Relaxed structures from a DFT study of As on Nb's site at the top of the slip by 1/2[1-11] on (110) in Nb (Im-3m)

They can include metastable forms and reference structures, such as a clean host or a free molecule. Learned potentials proposed many of the starting structures, and made any amorphous part.

A guest at one site (AsNb107), relaxed in r2SCAN with the slip held:
108
Lattice="7.6295 -5.3949 0 1.9074 10.7897 0 -1.4305 0 21.1812" pbc="T T T"
Nb 5.719 -4.044 1.075
Nb 1.917 -1.353 1.076
Nb 4.771 -1.352 1.083
Nb 7.622 -1.348 1.089
Nb 0.956 1.349 1.072
Nb 3.816 1.343 1.085
Nb 6.675 1.349 1.099
Nb 2.854 4.048 1.094
Nb 8.586 4.045 1.079
Nb 5.716 4.053 1.092
Nb 1.912 6.743 1.098
Nb 4.769 6.746 1.093
Nb 3.82 -2.702 3.435
Nb 6.689 -2.712 3.443
Nb 0.006 -0.001 3.404
Nb 2.866 -0.006 3.435
Nb 1.924 2.722 3.397
Nb 4.764 2.701 3.433
Nb 7.606 2.677 3.399
Nb 0.947 5.397 3.444
Nb 6.675 5.399 3.434
Nb 2.857 8.103 3.442
Nb 5.725 -0.022 3.452
Nb 3.805 5.417 3.452
Nb 3.839 1.342 5.75
Nb 1.005 1.353 5.71
Nb 8.539 4.039 5.699
Nb 5.748 -4.048 5.752
Nb 1.893 -1.351 5.753
Nb 4.789 -1.364 5.777
Nb 7.649 -1.359 5.776
Nb 6.676 1.349 5.776
Nb 2.85 4.052 5.772
Nb 5.689 4.056 5.75
Nb 1.884 6.755 5.776
Nb 4.752 6.757 5.783
As -0.005 -0.019 7.887
Nb 6.684 5.435 8.049
Nb 6.755 -2.79 8.121
Nb 3.822 -2.7 8.088
Nb 2.856 -0.046 8.054
Nb 5.756 -0.019 8.14
Nb 1.931 2.659 8.114
Nb 4.765 2.708 8.093
Nb 7.611 2.746 8.109
Nb 0.946 5.4 8.149
Nb 3.769 5.427 8.137
Nb 2.796 8.173 8.114
Nb 1.366 0.02 10.422
Nb 8.156 5.393 10.425
Nb 5.252 -2.672 10.56
Nb 4.232 0.008 10.572
Nb 7.129 0.022 10.635
Nb 3.346 2.7 10.616
Nb 6.203 2.685 10.612
Nb 0.471 2.795 10.631
Nb 2.418 5.359 10.633
Nb 5.308 5.384 10.568
Nb 1.434 7.991 10.623
Nb 4.278 8.079 10.554
Nb 3.315 -1.344 12.898
Nb 6.178 -1.347 12.938
Nb -0.49 1.335 12.871
Nb 2.372 1.34 12.918
Nb 5.233 1.352 12.946
Nb 1.433 4.043 12.948
Nb 4.315 4.042 12.944
Nb 7.163 4.053 12.915
Nb 0.483 6.742 12.95
Nb 3.358 6.744 12.938
Nb 6.213 6.745 12.901
Nb 2.388 9.454 12.867
Nb 5.24 -2.701 15.227
Nb 1.42 0.006 15.221
Nb 4.28 0.005 15.24
Nb 0.475 2.695 15.237
Nb 5.259 5.394 15.239
Nb 8.112 5.392 15.218
Nb 1.433 8.093 15.239
Nb 4.286 8.099 15.227
Nb 7.146 -0.003 15.263
Nb 3.346 2.697 15.265
Nb 6.203 2.698 15.262
Nb 2.391 5.389 15.264
Nb 3.333 -1.344 17.573
Nb 6.191 -1.344 17.589
Nb -0.476 1.351 17.575
Nb 2.381 1.356 17.587
Nb 5.244 1.352 17.607
Nb 1.425 4.046 17.599
Nb 4.296 4.046 17.608
Nb 7.161 4.039 17.588
Nb 0.48 6.738 17.602
Nb 3.34 6.739 17.592
Nb 6.202 6.74 17.577
Nb 2.386 9.44 17.575
Nb 5.243 -2.698 19.91
Nb 1.431 0.003 19.913
Nb 4.285 -0.002 19.932
Nb 7.148 0.001 19.935
Nb 0.471 2.7 19.927
Nb 3.335 2.698 19.941
Nb 6.203 2.697 19.938
Nb 2.386 5.399 19.942
Nb 5.25 5.392 19.927
Nb 8.11 5.393 19.914
Nb 1.437 8.091 19.924
Nb 4.294 8.091 19.919

A guest at one site (AsNb107), relaxed in r2SCAN with the slip held:
108
Lattice="7.6295 -5.3949 0 1.9074 10.7897 0 -1.4305 0 21.1812" pbc="T T T"
Nb 5.734 -4.05 1.106
Nb 4.768 -1.35 1.081
Nb 7.631 -1.354 1.097
Nb 1.908 -1.343 1.104
Nb 0.957 1.349 1.096
Nb 6.669 1.346 1.087
Nb 3.801 1.351 1.101
Nb 5.72 4.048 1.086
Nb 8.575 4.029 1.064
Nb 2.868 4.063 1.059
Nb 1.908 6.743 1.079
Nb 4.774 6.747 1.091
Nb 3.817 -2.697 3.444
Nb 6.69 -2.711 3.445
Nb 0.001 -0.01 3.418
Nb 2.848 0.015 3.448
Nb 5.718 -0.004 3.44
Nb 1.909 2.707 3.411
Nb 4.768 2.698 3.426
Nb 7.642 2.713 3.432
Nb 0.95 5.393 3.418
Nb 3.801 5.381 3.429
Nb 6.677 5.392 3.43
Nb 2.865 8.096 3.424
Nb 7.613 -1.358 5.742
Nb 1.918 -1.338 5.743
Nb 4.769 -1.348 5.743
Nb 3.825 1.346 5.747
As 0.96 1.36 5.698
Nb 6.701 1.37 5.738
Nb 2.834 4.008 5.745
Nb 5.721 4.046 5.736
Nb 8.604 4.076 5.75
Nb 1.91 6.741 5.737
Nb 4.744 6.72 5.741
Nb 5.714 -4.044 5.753
Nb 3.817 -2.689 8.064
Nb 6.672 -2.7 8.083
Nb 0.015 -0.025 8.07
Nb 2.865 -0.002 8.079
Nb 5.723 -0.002 8.062
Nb 1.893 2.715 8.08
Nb 4.772 2.696 8.083
Nb 7.646 2.711 8.071
Nb 0.946 5.388 8.087
Nb 3.798 5.384 8.071
Nb 6.669 5.402 8.085
Nb 2.868 8.097 8.084
Nb 5.248 -2.699 10.578
Nb 1.412 -0.013 10.555
Nb 4.285 0.004 10.572
Nb 7.142 0.006 10.581
Nb 0.487 2.714 10.562
Nb 3.348 2.704 10.594
Nb 6.198 2.697 10.581
Nb 2.386 5.388 10.582
Nb 5.253 5.39 10.581
Nb 8.101 5.393 10.593
Nb 1.431 8.094 10.58
Nb 4.301 8.085 10.579
Nb 3.336 -1.347 12.923
Nb 6.196 -1.344 12.927
Nb 2.373 1.343 12.93
Nb 5.234 1.349 12.927
Nb -0.472 1.353 12.931
Nb 1.43 4.048 12.924
Nb 7.155 4.04 12.932
Nb 4.293 4.053 12.933
Nb 0.477 6.741 12.925
Nb 3.344 6.742 12.926
Nb 6.211 6.745 12.932
Nb 2.386 9.435 12.928
Nb 5.247 -2.696 15.248
Nb 1.43 -0.004 15.247
Nb 4.284 0.002 15.245
Nb 7.146 0.006 15.238
Nb 0.474 2.701 15.246
Nb 3.335 2.701 15.246
Nb 6.198 2.699 15.249
Nb 2.385 5.395 15.244
Nb 8.112 5.391 15.248
Nb 1.433 8.086 15.248
Nb 4.296 8.089 15.243
Nb 5.25 5.394 15.251
Nb 3.34 -1.348 17.597
Nb 6.199 -1.347 17.585
Nb -0.479 1.345 17.597
Nb 5.237 1.345 17.593
Nb 2.378 1.353 17.588
Nb 4.291 4.05 17.594
Nb 7.155 4.041 17.595
Nb 1.428 4.052 17.588
Nb 0.476 6.741 17.586
Nb 3.345 6.749 17.596
Nb 6.204 6.743 17.594
Nb 2.388 9.435 17.594
Nb 5.248 -2.699 19.935
Nb 1.432 0 19.933
Nb 4.288 0.001 19.93
Nb 7.144 -0.003 19.927
Nb 0.48 2.701 19.926
Nb 3.336 2.698 19.93
Nb 6.197 2.697 19.929
Nb 2.384 5.396 19.929
Nb 5.25 5.4 19.934
Nb 8.108 5.388 19.931
Nb 1.432 8.089 19.933
Nb 4.294 8.094 19.937

A guest at one site (AsNb107), relaxed in r2SCAN with the slip held:
108
Lattice="7.6295 -5.3949 0 1.9074 10.7897 0 -1.4305 0 21.1812" pbc="T T T"
Nb 5.739 -4.053 1.099
Nb 4.766 -1.352 1.105
Nb 1.896 -1.346 1.099
Nb 7.629 -1.349 1.084
Nb 0.957 1.347 1.085
Nb 3.812 1.346 1.086
Nb 6.682 1.365 1.089
Nb 2.849 4.034 1.089
Nb 8.584 4.046 1.086
Nb 5.723 4.05 1.089
Nb 1.906 6.745 1.085
Nb 4.771 6.746 1.106
Nb 3.814 -2.698 3.419
Nb 6.684 -2.701 3.418
As -0.005 -0.005 3.404
Nb 2.853 0.001 3.418
Nb 5.738 0.019 3.42
Nb 1.902 2.684 3.42
Nb 4.77 2.697 3.424
Nb 7.638 2.716 3.423
Nb 0.955 5.396 3.425
Nb 3.798 5.376 3.42
Nb 6.68 5.394 3.423
Nb 2.855 8.095 3.422
Nb 5.731 -4.052 5.72
Nb 4.779 -1.351 5.709
Nb 7.638 -1.358 5.737
Nb 1.896 -1.342 5.725
Nb 0.955 1.341 5.727
Nb 3.816 1.344 5.734
Nb 6.686 1.363 5.732
Nb 2.852 4.03 5.733
Nb 5.722 4.05 5.736
Nb 8.58 4.056 5.735
Nb 4.76 6.747 5.712
Nb 1.899 6.753 5.74
Nb 3.816 -2.698 8.068
Nb 6.694 -2.704 8.065
Nb 0.001 0 8.07
Nb 2.857 -0.016 8.058
Nb 5.726 -0.011 8.071
Nb 1.927 2.695 8.103
Nb 4.769 2.697 8.082
Nb 7.608 2.703 8.103
Nb 0.952 5.397 8.084
Nb 3.813 5.406 8.071
Nb 6.682 5.41 8.057
Nb 2.84 8.096 8.066
Nb 5.241 -2.695 10.572
Nb 1.426 0.006 10.581
Nb 4.285 0.006 10.573
Nb 7.149 -0.004 10.585
Nb 0.469 2.698 10.587
Nb 3.341 2.703 10.591
Nb 6.201 2.689 10.59
Nb 2.391 5.395 10.583
Nb 5.253 5.392 10.574
Nb 8.105 5.391 10.58
Nb 1.439 8.09 10.59
Nb 4.292 8.095 10.569
Nb 3.334 -1.346 12.928
Nb 6.191 -1.345 12.929
Nb 5.244 1.349 12.928
Nb -0.484 1.351 12.931
Nb 2.379 1.35 12.929
Nb 1.43 4.046 12.933
Nb 4.294 4.047 12.931
Nb 7.16 4.044 12.934
Nb 0.482 6.738 12.934
Nb 3.345 6.742 12.928
Nb 6.198 6.744 12.928
Nb 2.388 9.439 12.93
Nb 5.241 -2.693 15.245
Nb 1.424 0.003 15.244
Nb 4.284 0.003 15.248
Nb 7.152 0.002 15.25
Nb 0.472 2.704 15.247
Nb 3.337 2.699 15.248
Nb 5.252 5.39 15.249
Nb 1.435 8.087 15.249
Nb 6.204 2.694 15.251
Nb 2.391 5.392 15.255
Nb 8.105 5.394 15.251
Nb 4.294 8.09 15.251
Nb 3.337 -1.348 17.596
Nb 6.19 -1.348 17.599
Nb 2.381 1.343 17.597
Nb -0.475 1.353 17.59
Nb 5.243 1.353 17.6
Nb 1.427 4.042 17.602
Nb 7.154 4.044 17.599
Nb 4.294 4.053 17.601
Nb 0.482 6.743 17.602
Nb 3.342 6.741 17.599
Nb 6.2 6.746 17.6
Nb 2.387 9.436 17.6
Nb 5.252 -2.704 19.948
Nb 1.421 0 19.946
Nb 4.284 -0.001 19.942
Nb 7.146 0.002 19.93
Nb 0.484 2.708 19.91
Nb 3.335 2.7 19.927
Nb 6.189 2.69 19.911
Nb 2.387 5.398 19.944
Nb 8.112 5.394 19.941
Nb 1.428 8.096 19.949
Nb 4.295 8.088 19.933
Nb 5.259 5.393 19.95

A guest at one site (AsNb107), relaxed in r2SCAN with the slip held:
108
Lattice="7.6295 -5.3949 0 1.9074 10.7897 0 -1.4305 0 21.1812" pbc="T T T"
Nb 5.723 -4.041 1.08
Nb 1.902 -1.35 1.078
Nb 4.768 -1.348 1.081
Nb 7.634 -1.348 1.075
Nb 3.815 1.346 1.075
As 0.955 1.351 1.095
Nb 6.694 1.369 1.081
Nb 2.85 4.028 1.08
Nb 5.723 4.046 1.078
Nb 8.594 4.063 1.081
Nb 1.906 6.741 1.078
Nb 4.75 6.722 1.08
Nb 3.814 -2.693 3.399
Nb 6.684 -2.703 3.402
Nb -0.004 0.001 3.414
Nb 2.85 0.007 3.401
Nb 5.722 -0.002 3.397
Nb 1.909 2.694 3.417
Nb 4.769 2.696 3.415
Nb 7.641 2.71 3.414
Nb 0.952 5.39 3.417
Nb 3.807 5.381 3.412
Nb 6.679 5.399 3.417
Nb 2.862 8.095 3.417
Nb 5.731 -4.048 5.72
Nb 7.63 -1.357 5.718
Nb 1.905 -1.342 5.72
Nb 4.767 -1.349 5.735
Nb 0.951 1.349 5.723
Nb 6.673 1.345 5.723
Nb 3.808 1.353 5.717
Nb 5.724 4.047 5.736
Nb 1.908 6.742 5.735
Nb 4.773 6.746 5.724
Nb 8.578 4.037 5.754
Nb 2.868 4.055 5.752
Nb 3.817 -2.695 8.082
Nb 6.679 -2.7 8.078
Nb 0.002 -0.008 8.082
Nb 2.861 0.002 8.074
Nb 5.716 -0.003 8.081
Nb 1.908 2.706 8.081
Nb 4.768 2.696 8.079
Nb 7.63 2.702 8.078
Nb 0.943 5.4 8.076
Nb 3.815 5.392 8.078
Nb 6.676 5.394 8.081
Nb 2.87 8.087 8.078
Nb 5.246 -2.695 10.584
Nb 1.431 0 10.585
Nb 4.285 -0.001 10.586
Nb 7.15 0.002 10.582
Nb 0.473 2.702 10.585
Nb 3.338 2.699 10.585
Nb 6.198 2.696 10.585
Nb 2.386 5.395 10.581
Nb 5.251 5.394 10.585
Nb 8.111 5.394 10.589
Nb 1.43 8.09 10.583
Nb 4.293 8.089 10.583
Nb 3.337 -1.349 12.936
Nb 6.198 -1.348 12.932
Nb -0.477 1.349 12.938
Nb 5.239 1.346 12.933
Nb 2.38 1.351 12.93
Nb 1.43 4.05 12.929
Nb 4.292 4.048 12.931
Nb 7.155 4.042 12.934
Nb 0.476 6.741 12.929
Nb 3.343 6.747 12.934
Nb 6.203 6.743 12.932
Nb 2.384 9.439 12.932
Nb 5.246 -2.698 15.259
Nb 1.431 -0.002 15.256
Nb 4.29 0.002 15.252
Nb 7.145 0 15.254
Nb 0.479 2.702 15.251
Nb 3.337 2.698 15.253
Nb 6.198 2.7 15.254
Nb 2.383 5.393 15.254
Nb 5.248 5.4 15.255
Nb 8.107 5.39 15.254
Nb 1.433 8.089 15.255
Nb 4.294 8.09 15.253
Nb 6.204 -1.355 17.615
Nb 3.341 -1.35 17.595
Nb -0.472 1.347 17.61
Nb 5.237 1.349 17.606
Nb 2.371 1.35 17.615
Nb 4.29 4.048 17.593
Nb 7.146 4.035 17.579
Nb 1.436 4.056 17.575
Nb 0.474 6.744 17.592
Nb 3.341 6.746 17.605
Nb 6.213 6.74 17.617
Nb 2.382 9.448 17.614
Nb 5.255 -2.703 19.946
Nb 1.424 0.002 19.947
Nb 7.151 -0.002 19.927
Nb 0.478 2.69 19.939
Nb 3.336 2.695 19.93
Nb 6.205 2.714 19.936
Nb 2.373 5.382 19.934
Nb 5.246 5.398 19.932
Nb 8.109 5.399 19.937
Nb 1.43 8.096 19.928
Nb 4.291 -0.002 19.951
Nb 4.292 8.093 19.952

A guest at one site (AsNb107), relaxed in r2SCAN with the slip held:
108
Lattice="7.6295 -5.3949 0 1.9074 10.7897 0 -1.4305 0 21.1812" pbc="T T T"
Nb 5.724 -4.041 1.057
Nb 7.628 -1.354 1.054
Nb 1.906 -1.345 1.069
Nb 4.761 -1.343 1.059
Nb 0.962 1.345 1.057
Nb 3.816 1.346 1.072
Nb 6.677 1.344 1.075
Nb 2.858 4.045 1.076
Nb 5.711 4.028 1.072
Nb 8.582 4.05 1.076
Nb 4.771 6.746 1.077
Nb 1.919 6.76 1.072
Nb 3.809 -2.691 3.4
Nb 6.676 -2.698 3.419
Nb 0.011 -0.002 3.4
Nb 2.859 -0.001 3.404
Nb 5.711 0.001 3.399
Nb 1.912 2.692 3.4
Nb 4.774 2.707 3.435
Nb 7.631 2.696 3.422
Nb 0.95 5.392 3.408
Nb 3.815 5.396 3.419
Nb 6.681 5.397 3.409
Nb 2.856 8.083 3.435
Nb 5.722 -4.048 5.737
Nb 1.907 -1.349 5.737
Nb 4.768 -1.35 5.729
Nb 7.628 -1.348 5.734
Nb 3.813 1.35 5.735
Nb 6.675 1.344 5.732
Nb 0.952 1.351 5.731
Nb 2.858 4.047 5.732
Nb 5.722 4.043 5.732
Nb 8.584 4.05 5.735
Nb 1.91 6.746 5.733
Nb 4.775 6.745 5.734
Nb 3.816 -2.698 8.086
Nb 6.674 -2.696 8.08
Nb 0.005 -0.002 8.086
Nb 2.862 0 8.083
Nb 5.72 0.004 8.082
Nb 1.904 2.698 8.082
Nb 4.766 2.698 8.082
Nb 7.628 2.698 8.085
Nb 0.951 5.395 8.08
Nb 3.816 5.393 8.085
Nb 6.681 5.395 8.085
Nb 2.863 8.088 8.084
Nb 5.247 -2.699 10.591
Nb 1.429 0 10.588
Nb 4.287 0.002 10.585
Nb 7.148 0 10.586
Nb 0.476 2.698 10.585
Nb 3.336 2.701 10.587
Nb 6.2 2.697 10.586
Nb 2.383 5.396 10.586
Nb 5.248 5.395 10.591
Nb 8.109 5.391 10.589
Nb 1.433 8.092 10.589
Nb 4.295 8.091 10.589
Nb 3.34 -1.351 12.94
Nb 6.199 -1.347 12.934
Nb -0.476 1.35 12.942
Nb 2.385 1.349 12.934
Nb 5.244 1.345 12.936
Nb 1.424 4.045 12.937
Nb 4.289 4.043 12.938
Nb 7.154 4.051 12.939
Nb 0.477 6.746 12.939
Nb 3.341 6.743 12.939
Nb 6.2 6.743 12.937
Nb 2.386 9.44 12.936
Nb 3.343 2.706 15.236
Nb 6.198 2.698 15.249
Nb 1.425 8.083 15.236
Nb 5.245 -2.697 15.252
Nb 1.433 0.001 15.267
Nb 4.28 0.002 15.271
Nb 7.148 -0.003 15.261
Nb 0.483 2.691 15.271
Nb 2.384 5.394 15.252
Nb 5.249 5.397 15.263
Nb 8.118 5.394 15.272
Nb 4.287 8.097 15.271
Nb 6.197 -1.353 17.614
Nb 3.33 -1.345 17.614
Nb -0.469 1.343 17.611
Nb 2.386 1.345 17.602
Nb 5.247 1.345 17.595
Nb 1.428 4.043 17.593
Nb 4.279 4.029 17.599
Nb 7.151 4.051 17.596
Nb 3.341 6.745 17.595
Nb 6.2 6.749 17.617
Nb 0.488 6.762 17.599
Nb 2.383 9.444 17.599
Nb 5.245 -2.697 19.926
As 1.431 0 19.926
Nb 4.295 -0.001 19.923
Nb 7.171 0.02 19.924
Nb 0.48 2.701 19.926
Nb 3.327 2.679 19.926
Nb 6.199 2.697 19.926
Nb 2.384 5.395 19.926
Nb 5.227 5.374 19.928
Nb 8.103 5.396 19.929
Nb 1.441 8.111 19.926
Nb 4.289 8.089 19.926
